Relaxed surfaces of Y2S3 (Fddd)

Miller indices refer to the conventional cell with roughly a = 7.9 Å, b = 11.0 Å, c = 23.4 Å. A slab's termination, or an adsorbate's site, needn't be the most stable one. Unless it was free, the lattice is the bulk crystal's, which may come from another functional.

A (010) slab with O added as an adsorbate (1 O, 24 S and 16 Y atoms), relaxed in r2SCAN with the first 20 atoms held:
41
Lattice="7.9599 0 0 -3.98 11.8001 0 0 0 23.7616" pbc="T T F"
S 6.761 1.141 6.136
S -0.791 4.759 6.136
S 3.125 1.14 6.521
S 2.845 4.76 6.521
Y 0.951 6.857 6.499
S -0.793 8.848 6.462
S 2.783 8.852 6.462
Y 1.039 10.843 6.499
Y 0.879 2.774 6.673
Y 5.091 3.126 6.673
S 1.076 6.949 9.144
Y -1.012 8.756 9.114
Y 3.002 8.944 9.114
S 0.914 10.751 9.144
Y 3.014 0.939 9.254
S 1.108 2.927 9.311
S 4.862 2.973 9.311
Y 2.956 4.961 9.254
S 4.873 6.952 9.3
S -2.883 10.748 9.3
S -1.134 8.846 11.942
S 2.894 1.063 11.964
S 3.08 4.839 11.964
Y 4.929 6.847 12.013
S 3.089 8.859 11.96
Y -3.021 10.881 11.985
S 7.074 1.083 12.13
Y 4.971 2.857 12.17
Y 1.007 3.057 12.16
S -1.083 4.88 12.157
S 0.958 10.864 14.453
Y -1.044 8.908 14.551
S 4.996 7.027 14.749
Y 2.812 8.881 14.655
S -3.03 10.723 14.691
Y 6.942 0.941 14.814
S 0.795 2.982 14.824
S 5.2 2.962 14.838
Y -0.951 4.957 14.794
S 0.764 7.167 15.291
O 2.083 10.736 15.741

A (010) slab with O added as an adsorbate (1 O, 24 S and 16 Y atoms), relaxed in r2SCAN with the first 20 atoms held:
41
Lattice="7.9599 0 0 -3.98 11.8001 0 0 0 23.7616" pbc="T T F"
S 6.761 1.141 6.136
S -0.791 4.759 6.136
S 3.125 1.14 6.521
S 2.845 4.76 6.521
Y 0.951 6.857 6.499
S -0.793 8.848 6.462
S 2.783 8.852 6.462
Y 1.039 10.843 6.499
Y 0.879 2.774 6.673
Y 5.091 3.126 6.673
S 1.076 6.949 9.144
Y -1.012 8.756 9.114
Y 3.002 8.944 9.114
S 0.914 10.751 9.144
Y 3.014 0.939 9.254
S 1.108 2.927 9.311
S 4.862 2.973 9.311
Y 2.956 4.961 9.254
S 4.873 6.952 9.3
S -2.883 10.748 9.3
S 3.069 8.814 11.946
S 2.86 1.039 11.973
S 3.086 4.848 11.961
Y 4.99 6.856 12.02
S -1.146 8.924 11.995
Y -3.084 10.864 11.97
S 7.034 1.083 12.085
Y 1.008 3.054 12.118
S -1.083 4.862 12.124
Y 4.95 2.852 12.184
O -3.578 10.736 14.163
Y 2.937 8.816 14.64
Y -0.835 9.018 14.647
S 5.142 7.075 14.732
Y 7.026 0.913 14.755
S 5.263 2.926 14.824
S 0.848 2.952 14.775
Y -0.908 4.946 14.756
S 0.849 7.103 15.124
S 1.169 10.73 15.091
S -3.109 10.557 15.808

A (010) slab with O added as an adsorbate (1 O, 24 S and 16 Y atoms), relaxed in r2SCAN with the first 20 atoms held:
41
Lattice="7.9599 0 0 -3.98 11.8001 0 0 0 23.7616" pbc="T T F"
S 6.761 1.141 6.136
S -0.791 4.759 6.136
S 3.125 1.14 6.521
S 2.845 4.76 6.521
Y 0.951 6.857 6.499
S -0.793 8.848 6.462
S 2.783 8.852 6.462
Y 1.039 10.843 6.499
Y 0.879 2.774 6.673
Y 5.091 3.126 6.673
S 1.076 6.949 9.144
Y -1.012 8.756 9.114
Y 3.002 8.944 9.114
S 0.914 10.751 9.144
Y 3.014 0.939 9.254
S 1.108 2.927 9.311
S 4.862 2.973 9.311
Y 2.956 4.961 9.254
S 4.873 6.952 9.3
S -2.883 10.748 9.3
S 3.079 8.793 11.928
S 2.879 1.047 11.97
S 3.098 4.854 11.96
Y 5.036 6.841 11.985
S -1.12 8.899 11.978
Y -3.05 10.845 12.015
S 7.054 1.073 12.144
Y 1.025 3.057 12.129
S -1.07 4.85 12.115
Y 4.96 2.851 12.156
Y 2.87 8.493 14.559
S 5.079 6.969 14.748
Y -0.987 9.038 14.695
S -3.296 10.61 14.723
Y 7.02 1.066 14.804
S 0.86 3.023 14.797
S 5.189 2.953 14.812
Y -0.947 4.955 14.763
S 0.732 7.057 15.175
S 1.573 10.619 15.526
O -0.027 10.508 15.864

A (010) slab with O added as an adsorbate (1 O, 24 S and 16 Y atoms), relaxed in r2SCAN with the first 20 atoms held:
41
Lattice="7.9599 0 0 -3.98 11.8001 0 0 0 23.7616" pbc="T T F"
S 6.761 1.141 6.136
S -0.791 4.759 6.136
S 3.125 1.14 6.521
S 2.845 4.76 6.521
Y 0.951 6.857 6.499
S -0.793 8.848 6.462
S 2.783 8.852 6.462
Y 1.039 10.843 6.499
Y 0.879 2.774 6.673
Y 5.091 3.126 6.673
S 1.076 6.949 9.144
Y -1.012 8.756 9.114
Y 3.002 8.944 9.114
S 0.914 10.751 9.144
Y 3.014 0.939 9.254
S 1.108 2.927 9.311
S 4.862 2.973 9.311
Y 2.956 4.961 9.254
S 4.873 6.952 9.3
S -2.883 10.748 9.3
S 3.088 8.826 11.938
S 2.897 1.061 11.966
S 3.11 4.827 11.97
Y 5.004 6.838 12.011
S -1.124 8.879 11.967
Y -3.026 10.869 12.018
S 7.049 1.05 12.095
Y 5.006 2.848 12.108
Y 1.01 3.052 12.134
S -1.083 4.857 12.124
O 5.473 2.856 14.271
Y 2.803 8.673 14.566
Y -0.945 9.012 14.609
S 5.051 7.009 14.736
Y 6.862 1.021 14.787
S 0.809 2.948 14.761
Y -1.002 4.879 14.814
S -3.199 10.665 14.751
S 0.72 7.018 15.13
S 1.131 10.678 15.054
S 5.361 2.973 15.977

A (010) slab with S added as an adsorbate (25 S and 16 Y atoms), relaxed in r2SCAN with the first 20 atoms held:
41
Lattice="7.9599 0 0 -3.98 11.8001 0 0 0 23.7616" pbc="T T F"
S 6.761 1.141 6.136
S -0.791 4.759 6.136
S 3.125 1.14 6.521
S 2.845 4.76 6.521
Y 0.951 6.857 6.499
S -0.793 8.848 6.462
S 2.783 8.852 6.462
Y 1.039 10.843 6.499
Y 0.879 2.774 6.673
Y 5.091 3.126 6.673
S 1.076 6.949 9.144
Y -1.012 8.756 9.114
Y 3.002 8.944 9.114
S 0.914 10.751 9.144
Y 3.014 0.939 9.254
S 1.108 2.927 9.311
S 4.862 2.973 9.311
Y 2.956 4.961 9.254
S 4.873 6.952 9.3
S -2.883 10.748 9.3
S 2.885 1.064 11.957
S 3.088 4.843 11.961
Y 4.96 6.847 12.003
S 3.095 8.834 11.959
S -1.132 8.858 11.956
Y -3.035 10.875 11.999
S 7.076 1.088 12.139
Y 1.012 3.058 12.143
S -1.08 4.871 12.134
Y 4.971 2.853 12.161
S 1.061 10.804 14.271
Y -1.003 8.959 14.581
S 5.042 7.026 14.743
Y 2.852 8.756 14.66
S -3.088 10.694 14.72
Y 6.972 1.002 14.839
S 0.818 2.999 14.814
S 5.195 2.968 14.825
Y -0.948 4.96 14.77
S 0.753 7.117 15.219
S 1.65 10.703 16.29

A (010) slab with S added as an adsorbate (25 S and 16 Y atoms), relaxed in r2SCAN with the first 20 atoms held:
41
Lattice="7.9599 0 0 -3.98 11.8001 0 0 0 23.7616" pbc="T T F"
S 6.761 1.141 6.136
S -0.791 4.759 6.136
S 3.125 1.14 6.521
S 2.845 4.76 6.521
Y 0.951 6.857 6.499
S -0.793 8.848 6.462
S 2.783 8.852 6.462
Y 1.039 10.843 6.499
Y 0.879 2.774 6.673
Y 5.091 3.126 6.673
S 1.076 6.949 9.144
Y -1.012 8.756 9.114
Y 3.002 8.944 9.114
S 0.914 10.751 9.144
Y 3.014 0.939 9.254
S 1.108 2.927 9.311
S 4.862 2.973 9.311
Y 2.956 4.961 9.254
S 4.873 6.952 9.3
S -2.883 10.748 9.3
S 2.891 1.062 11.949
S 3.109 4.829 11.95
Y 5.01 6.834 12.033
S 3.099 8.829 11.958
S -1.118 8.883 11.963
Y -3.026 10.875 12.025
Y 5.001 2.843 12.05
Y 0.994 3.058 12.133
S 7.032 1.054 12.179
S -1.102 4.836 12.19
Y 2.852 8.682 14.6
Y -0.896 9.025 14.61
S 0.841 2.962 14.723
S 4.871 2.918 14.783
S 5.097 7.036 14.76
S -3.146 10.678 14.762
Y 6.937 0.992 14.894
Y -0.948 4.914 14.907
S 0.77 7.033 15.136
S 1.183 10.668 15.119
S 5.9 2.978 16.581

A (010) slab with S added as an adsorbate (25 S and 16 Y atoms), relaxed in r2SCAN with the first 20 atoms held:
41
Lattice="7.9599 0 0 -3.98 11.8001 0 0 0 23.7616" pbc="T T F"
S 6.761 1.141 6.136
S -0.791 4.759 6.136
S 3.125 1.14 6.521
S 2.845 4.76 6.521
Y 0.951 6.857 6.499
S -0.793 8.848 6.462
S 2.783 8.852 6.462
Y 1.039 10.843 6.499
Y 0.879 2.774 6.673
Y 5.091 3.126 6.673
S 1.076 6.949 9.144
Y -1.012 8.756 9.114
Y 3.002 8.944 9.114
S 0.914 10.751 9.144
Y 3.014 0.939 9.254
S 1.108 2.927 9.311
S 4.862 2.973 9.311
Y 2.956 4.961 9.254
S 4.873 6.952 9.3
S -2.883 10.748 9.3
S 3.081 4.845 11.948
S 2.887 1.046 11.957
Y 5.012 6.855 12.004
S 3.123 8.848 12.021
S -1.101 8.887 11.992
Y -2.998 10.826 11.962
Y 4.961 2.878 12.117
S -1.052 4.846 12.078
S 7.044 1.036 12.154
Y 1.012 3.033 12.154
Y -0.92 4.972 14.727
S 5.139 6.943 14.664
Y 2.945 8.675 14.747
Y -0.878 8.983 14.725
S -2.968 10.982 14.735
Y 6.8 1.051 14.793
S 0.771 2.946 14.807
S 5.125 3.035 14.777
S 0.847 7.046 15.178
S 1.239 10.66 15.152
S -3.025 9.792 16.44

A (010) slab (24 S and 16 Y atoms), relaxed in r2SCAN with the first 20 atoms held:
40
Lattice="7.9599 0 0 -3.98 11.8001 0 0 0 23.7616" pbc="T T F"
S 6.761 1.141 6.136
S -0.791 4.759 6.136
S 3.125 1.14 6.521
S 2.845 4.76 6.521
Y 0.951 6.857 6.499
S -0.793 8.848 6.462
S 2.783 8.852 6.462
Y 1.039 10.843 6.499
Y 0.879 2.774 6.673
Y 5.091 3.126 6.673
S 1.076 6.949 9.144
Y -1.012 8.756 9.114
Y 3.002 8.944 9.114
S 0.914 10.751 9.144
Y 3.014 0.939 9.254
S 1.108 2.927 9.311
S 4.862 2.973 9.311
Y 2.956 4.961 9.254
S 4.873 6.952 9.3
S -2.883 10.748 9.3
S 2.883 1.052 11.962
S 3.086 4.848 11.962
Y 5.004 6.839 12.007
S 3.098 8.826 11.952
S -1.108 8.874 11.951
Y -3.014 10.861 12.007
S 7.045 1.048 12.118
Y 4.957 2.855 12.148
Y 1.012 3.044 12.148
S -1.077 4.85 12.117
Y 2.869 8.673 14.589
Y -0.877 9.026 14.587
S 5.117 7.04 14.741
S -3.125 10.66 14.741
Y 6.92 0.956 14.763
S 5.177 2.947 14.801
S 0.791 2.951 14.8
Y -0.952 4.943 14.762
S 0.793 7.04 15.122
S 1.2 10.657 15.129
